Relaxed structures: P-6m2 WN(0001) on P63/mmc Ta4AlC3(0001)

9 cells of WN(0001) on 7 of Ta4AlC3(0001), with [11-20] along [5-4-10]; the film is strained by −3.3% and −3.3% in the plane and +2.5% along its normal. The learned potential PET-MAD placed the film on the substrate, for up to three pairs of terminations. DFT then relaxed up to 6 Å on each side of the interface, with the rest of the substrate held and the rest of the film rigid, and the same atoms of each slab alone.

The interface (7 Al, 21 C, 36 N, 28 Ta and 36 W atoms), relaxed in r2SCAN+rVV10:
128
Lattice="-1.5592 8.102 0 -6.2369 -5.4013 0 0 0 35.84" pbc="T T F"
Al -6.237 -1.805 6.797
Al -3.118 -1.805 6.797
Al -4.677 0.896 6.797
Al -1.559 0.896 6.797
Al -6.237 3.597 6.797
Al -3.118 3.597 6.797
Al -1.559 6.297 6.797
Ta -4.681 -2.697 8.99
Ta -6.241 0.004 8.99
Ta -3.122 0.004 8.99
Ta -0.004 0.004 8.99
Ta -4.681 2.705 8.99
Ta -1.563 2.705 8.99
Ta -3.122 5.405 8.99
C -6.239 -3.6 10.184
C -4.68 -0.899 10.184
C -1.561 -0.899 10.184
C -6.239 1.801 10.184
C -3.12 1.801 10.184
C -4.68 4.502 10.184
C -1.561 4.502 10.184
Ta -6.238 -1.801 11.47
Ta -3.12 -1.801 11.47
Ta -4.679 0.899 11.47
Ta -1.56 0.899 11.47
Ta -6.238 3.6 11.47
Ta -3.12 3.6 11.47
Ta -1.56 6.3 11.47
C -4.675 -2.699 12.787
C -6.239 -0.005 12.788
C -3.124 0.003 12.784
C -0.003 -0.002 12.776
C -4.676 2.706 12.787
C -1.564 2.697 12.789
C -3.115 5.396 12.789
Ta -6.234 -3.597 14.133
Ta -4.685 -0.899 14.146
Ta -1.57 -0.895 14.133
Ta -6.245 1.797 14.13
Ta -3.139 1.804 14.124
Ta -4.684 4.51 14.119
Ta -1.56 4.491 14.123
C -6.206 -1.833 15.414
C -3.108 -1.751 15.409
C -4.721 0.887 15.417
C -1.549 0.903 15.371
C -6.241 3.589 15.366
C -3.118 3.601 15.428
C -1.568 6.311 15.376
Ta -4.564 -2.769 16.608
Ta -6.347 -0.062 16.611
Ta -3.112 0.125 16.615
Ta -4.712 2.695 16.625
Ta -1.53 2.675 16.625
Ta -3.109 5.427 16.624
Ta -1.56 8.099 16.597
W -6.246 3.036 19.049
W -5.326 -2.354 19.123
W -3.135 -0.729 19.125
W -5.628 0.35 19.136
W -1.097 1.169 19.074
W -3.576 2.087 19.077
W -1.606 3.962 19.082
W -4.222 4.746 19.085
W -2.054 6.57 19.056
N -4.221 -3.604 20.604
N -4.695 -0.915 20.649
N -7.274 0.017 20.619
N -2.606 0.857 20.615
N -5.195 1.827 20.635
N -0.579 2.692 20.646
N -3.139 3.59 20.601
N -3.636 6.262 20.643
N -1.573 8.088 20.593
W -1.059 1.174 22.042
W -3.652 2.087 22.041
W -6.264 2.999 22.032
W -1.587 3.902 22.042
W -4.19 4.783 22.038
W -2.087 6.595 22.046
W -5.234 -2.41 22.058
W -3.131 -0.625 22.058
W -5.734 0.305 22.06
N -4.183 -3.619 23.522
N -4.704 -0.915 23.526
N -0.024 -0.014 23.531
N -2.622 0.885 23.52
N -5.223 1.791 23.529
N -0.549 2.683 23.523
N -3.146 3.586 23.51
N -1.064 5.386 23.519
N -3.659 6.281 23.534
W -5.218 -2.394 24.987
W -3.139 -0.594 24.987
W -5.737 0.307 24.987
W -1.06 1.207 24.987
W -3.659 2.107 24.987
W -6.257 3.007 24.987
W -1.579 3.907 24.987
W -4.178 4.808 24.987
W -2.099 6.608 24.987
N -4.176 -3.594 26.398
N -2.097 -1.793 26.398
N -4.695 -0.893 26.398
N -0.018 0.007 26.398
N -2.616 0.908 26.398
N -5.215 1.808 26.398
N -0.537 2.708 26.398
N -3.136 3.608 26.398
N -1.057 5.409 26.398
W -5.211 -2.39 27.919
W -3.132 -0.59 27.919
W -5.731 0.31 27.919
W -1.053 1.211 27.919
W -3.652 2.111 27.919
W -6.25 3.011 27.919
W -1.573 3.911 27.919
W -4.171 4.811 27.919
W -2.092 6.612 27.919
N -4.171 -3.591 29.093
N -2.092 -1.791 29.093
N -4.691 -0.89 29.093
N -0.013 0.01 29.093
N -2.612 0.91 29.093
N -5.211 1.81 29.093
N -0.533 2.71 29.093
N -3.132 3.611 29.093
N -1.053 5.411 29.093

The strained slab of P-6m2 WN(0001) alone (36 N and 36 W atoms), relaxed in r2SCAN+rVV10:
72
Lattice="-1.5592 8.102 0 -6.2369 -5.4013 0 0 0 23.04" pbc="T T F"
W -5.214 -2.407 6.503
W -3.135 -0.607 6.503
W -5.734 0.293 6.503
W -1.056 1.194 6.503
W -3.655 2.094 6.503
W -6.253 2.994 6.503
W -1.576 3.894 6.503
W -4.175 4.794 6.503
W -2.096 6.595 6.503
N -4.177 -3.614 7.987
N -2.098 -1.813 7.987
N -4.697 -0.913 7.987
N -0.019 -0.013 7.987
N -2.618 0.887 7.987
N -5.216 1.788 7.987
N -0.539 2.688 7.987
N -3.137 3.588 7.987
N -1.058 5.389 7.987
W -5.216 -2.412 9.435
W -3.138 -0.612 9.435
W -5.736 0.289 9.435
W -1.058 1.189 9.435
W -3.657 2.089 9.435
W -6.256 2.989 9.435
W -1.578 3.889 9.435
W -4.177 4.79 9.435
W -2.098 6.59 9.435
N -4.179 -3.616 10.93
N -2.1 -1.816 10.93
N -4.699 -0.915 10.93
N -0.021 -0.015 10.93
N -2.62 0.885 10.93
N -5.219 1.785 10.93
N -0.541 2.686 10.93
N -3.14 3.586 10.93
N -1.061 5.386 10.93
W -5.212 -2.395 12.383
W -3.133 -0.595 12.383
W -5.732 0.305 12.383
W -1.054 1.206 12.383
W -3.653 2.106 12.383
W -6.252 3.006 12.383
W -1.574 3.906 12.383
W -4.173 4.807 12.383
W -2.094 6.607 12.383
N -4.17 -3.595 13.794
N -2.091 -1.794 13.794
N -4.69 -0.894 13.794
N -0.012 0.006 13.794
N -2.611 0.906 13.794
N -5.21 1.807 13.794
N -0.532 2.707 13.794
N -3.131 3.607 13.794
N -1.052 5.407 13.794
W -5.205 -2.392 15.315
W -3.126 -0.591 15.315
W -5.725 0.309 15.315
W -1.047 1.209 15.315
W -3.646 2.11 15.315
W -6.245 3.01 15.315
W -1.567 3.91 15.315
W -4.166 4.81 15.315
W -2.087 6.611 15.315
N -4.166 -3.592 16.489
N -2.087 -1.792 16.489
N -4.686 -0.892 16.489
N -0.008 0.009 16.489
N -2.607 0.909 16.489
N -5.205 1.809 16.489
N -0.528 2.709 16.489
N -3.127 3.61 16.489
N -1.047 5.41 16.489

The interface (7 Al, 21 C, 36 N, 28 Ta and 36 W atoms), relaxed in r2SCAN+rVV10:
128
Lattice="-1.5592 8.102 0 -6.2369 -5.4013 0 0 0 35.84" pbc="T T F"
Al -6.237 -1.805 7.1
Al -3.118 -1.805 7.1
Al -4.677 0.896 7.1
Al -1.559 0.896 7.1
Al -6.237 3.597 7.1
Al -3.118 3.597 7.1
Al -1.559 6.297 7.1
Ta -4.681 -2.697 9.294
Ta -6.241 0.004 9.294
Ta -3.122 0.004 9.294
Ta -0.004 0.004 9.294
Ta -4.681 2.705 9.294
Ta -1.563 2.705 9.294
Ta -3.122 5.405 9.294
C -6.239 -3.6 10.487
C -4.68 -0.899 10.487
C -1.561 -0.899 10.487
C -6.239 1.801 10.487
C -3.12 1.801 10.487
C -4.68 4.502 10.487
C -1.561 4.502 10.487
Ta -6.238 -1.801 11.774
Ta -3.12 -1.801 11.774
Ta -4.679 0.899 11.774
Ta -1.56 0.899 11.774
Ta -6.238 3.6 11.774
Ta -3.12 3.6 11.774
Ta -1.56 6.3 11.774
C -4.679 -2.702 13.087
C -6.235 -0.006 13.089
C -3.125 -0.006 13.085
C -4.677 2.703 13.091
C -1.567 2.695 13.093
C -3.115 5.393 13.095
C -1.562 8.098 13.092
Ta -6.231 -3.573 14.438
Ta -4.678 -0.9 14.407
Ta -1.59 -0.907 14.434
Ta -6.223 1.779 14.427
Ta -3.121 1.776 14.425
Ta -4.702 4.511 14.426
Ta -1.54 4.508 14.423
C -1.566 0.903 15.704
C -6.228 3.602 15.701
C -3.12 3.602 15.662
C -1.559 6.288 15.698
C -6.266 -1.814 15.764
C -3.094 -1.825 15.754
C -4.67 0.933 15.765
Ta -1.559 8.089 16.752
Ta -4.638 -2.701 16.906
Ta -6.252 -0.047 16.904
Ta -3.15 0.013 16.913
Ta -1.654 2.634 16.958
Ta -4.684 2.788 16.957
Ta -3.032 5.361 16.95
N -3.117 3.587 18.517
N -4.668 -0.906 18.554
N -6.708 -2.707 18.711
N -2.096 -1.779 18.725
N -2.544 0.906 18.71
N -5.212 1.755 18.722
N -5.726 4.449 18.714
N -1.074 5.429 18.71
N -7.792 2.692 18.804
W -5.709 -3.907 20.05
W -3.639 -2.11 19.994
W -6.23 -1.199 19.989
W -4.146 0.592 19.99
W -2.066 2.412 19.987
W -4.663 3.28 19.992
W -2.61 5.092 19.994
W -1.555 -0.305 20.053
W -6.753 1.492 20.051
N -4.672 -0.905 21.395
N -2.603 0.918 21.439
N -5.167 1.795 21.449
N -0.525 2.726 21.443
N -3.112 3.598 21.415
N -5.688 4.499 21.445
N -1.045 5.386 21.45
N -7.791 2.703 21.469
N -3.639 6.283 21.453
W -4.154 0.584 22.944
W -5.705 -3.892 22.964
W -3.644 -2.092 22.952
W -6.221 -1.195 22.959
W -1.559 -0.294 22.974
W -6.745 1.497 22.966
W -2.087 2.409 22.955
W -4.661 3.299 22.961
W -2.599 5.086 22.952
N -6.229 -5.385 24.446
N -4.15 -3.585 24.446
N -6.749 -2.685 24.446
N -2.071 -1.784 24.446
N -4.67 -0.884 24.446
N -7.269 0.016 24.446
N -2.591 0.916 24.446
N -5.19 1.817 24.446
N -3.111 3.617 24.446
W -5.709 -3.881 25.926
W -3.63 -2.081 25.926
W -6.228 -1.181 25.926
W -1.551 -0.28 25.926
W -4.149 0.62 25.926
W -6.748 1.52 25.926
W -2.07 2.42 25.926
W -4.669 3.32 25.926
W -2.59 5.121 25.926
N -6.227 -5.379 27.352
N -4.148 -3.579 27.352
N -6.747 -2.679 27.352
N -2.069 -1.778 27.352
N -4.668 -0.878 27.352
N -7.267 0.022 27.352
N -2.589 0.922 27.352
N -5.188 1.823 27.352
N -3.109 3.623 27.352
W -5.71 -3.874 28.815
W -3.631 -2.074 28.815
W -6.23 -1.174 28.815
W -1.552 -0.273 28.815
W -4.151 0.627 28.815
W -6.75 1.527 28.815
W -2.072 2.427 28.815
W -4.671 3.327 28.815
W -2.592 5.128 28.815

The strained slab of P-6m2 WN(0001) alone (36 N and 36 W atoms), relaxed in r2SCAN+rVV10:
72
Lattice="-1.5592 8.102 0 -6.2369 -5.4013 0 0 0 23.04" pbc="T T F"
N -4.711 -0.94 6.548
N -2.632 0.86 6.548
N -5.23 1.76 6.548
N -0.553 2.661 6.548
N -3.151 3.561 6.548
N -5.75 4.461 6.548
N -1.072 5.361 6.548
N -3.671 6.261 6.548
N -1.592 8.062 6.548
W -5.749 -3.941 7.721
W -3.67 -2.141 7.721
W -6.269 -1.241 7.721
W -1.591 -0.34 7.721
W -4.19 0.56 7.721
W -6.788 1.46 7.721
W -2.111 2.36 7.721
W -4.71 3.26 7.721
W -2.631 5.061 7.721
N -4.706 -0.929 9.244
N -2.627 0.871 9.244
N -5.225 1.771 9.244
N -0.548 2.671 9.244
N -3.147 3.572 9.244
N -5.745 4.472 9.244
N -1.067 5.372 9.244
N -3.666 6.272 9.244
N -1.587 8.073 9.244
W -5.745 -3.928 10.66
W -3.666 -2.128 10.66
W -6.265 -1.228 10.66
W -1.587 -0.327 10.66
W -4.186 0.573 10.66
W -6.785 1.473 10.66
W -2.107 2.373 10.66
W -4.706 3.273 10.66
W -2.627 5.074 10.66
N -4.18 -3.607 12.12
N -2.101 -1.807 12.12
N -4.7 -0.907 12.12
N -0.022 -0.006 12.12
N -2.621 0.894 12.12
N -5.219 1.794 12.12
N -0.542 2.694 12.12
N -3.14 3.594 12.12
N -1.062 5.395 12.12
W -5.738 -3.904 13.601
W -3.659 -2.104 13.601
W -6.258 -1.203 13.601
W -1.58 -0.303 13.601
W -4.179 0.597 13.601
W -6.778 1.497 13.601
W -2.1 2.398 13.601
W -4.699 3.298 13.601
W -2.62 5.098 13.601
N -4.178 -3.602 15.027
N -2.099 -1.801 15.027
N -4.698 -0.901 15.027
N -0.02 -0.001 15.027
N -2.619 0.9 15.027
N -5.218 1.8 15.027
N -0.54 2.7 15.027
N -3.139 3.6 15.027
N -1.06 5.401 15.027
W -5.74 -3.897 16.49
W -3.661 -2.097 16.49
W -6.26 -1.196 16.49
W -1.582 -0.296 16.49
W -4.181 0.604 16.49
W -6.779 1.504 16.49
W -2.102 2.404 16.49
W -4.7 3.305 16.49
W -2.621 5.105 16.49
